Relaxed structures: La2SSe2

Films of La2SSe2 with (11-20) faces were cut to different thicknesses. Each has the bulk's composition, and bare surfaces. Indices refer to the conventional cell of the ordered crystal (P-6m2). The in-plane lattice was held at the bulk's, and all atoms relaxed.

The (11-20) surface of La2SSe2 (P-6m2), 4.6 Å film, relaxed in PBE (VASP):
10
Lattice="9.4376 0 0 0 8.0274 0 0 0 15.3184" pbc="T T F"
S 4.719 2.755 5.928
La 0 1.934 6.984
Se 1.968 7.814 7.139
Se 7.47 7.814 7.139
La 4.719 5.103 7.298
La 4.719 1.089 8.021
Se 1.968 3.8 8.18
Se 7.47 3.8 8.18
La 0 5.948 8.334
S 4.719 6.769 9.391

The (11-20) surface of La2SSe2 (P-6m2), 7.0 Å film, relaxed in PBE (VASP):
15
Lattice="9.4376 0 0 0 8.0274 0 0 0 17.6369" pbc="T T F"
S 4.719 3.894 6.439
La 4.719 6.508 6.479
La 0 1.172 6.807
Se 1.773 6.966 6.774
Se 7.665 6.966 6.774
La 4.719 2.576 8.818
Se 1.656 2.687 8.818
Se 7.782 2.687 8.818
La 0 5.473 8.818
S 4.719 7.809 8.818
La 0 1.172 10.829
Se 1.773 6.966 10.863
Se 7.665 6.966 10.863
S 4.719 3.894 11.198
La 4.719 6.508 11.158

The (11-20) surface of La2SSe2 (P-6m2), 9.3 Å film, relaxed in PBE (VASP):
20
Lattice="9.4376 0 0 0 8.0274 0 0 0 19.9553" pbc="T T F"
S 4.719 3.894 6.254
La 4.719 6.499 6.595
Se 1.796 6.997 6.862
Se 7.641 6.997 6.862
La 0 1.209 6.964
La 4.719 2.527 8.597
La 0 5.429 8.766
Se 1.669 2.724 8.897
Se 7.769 2.724 8.897
S 4.719 7.826 8.969
S 4.719 3.812 10.986
Se 1.669 6.738 11.059
Se 7.769 6.738 11.059
La 0 1.415 11.189
La 4.719 6.541 11.359
La 0 5.223 12.992
Se 1.796 2.983 13.093
Se 7.641 2.983 13.093
La 4.719 2.485 13.36
S 4.719 7.908 13.702
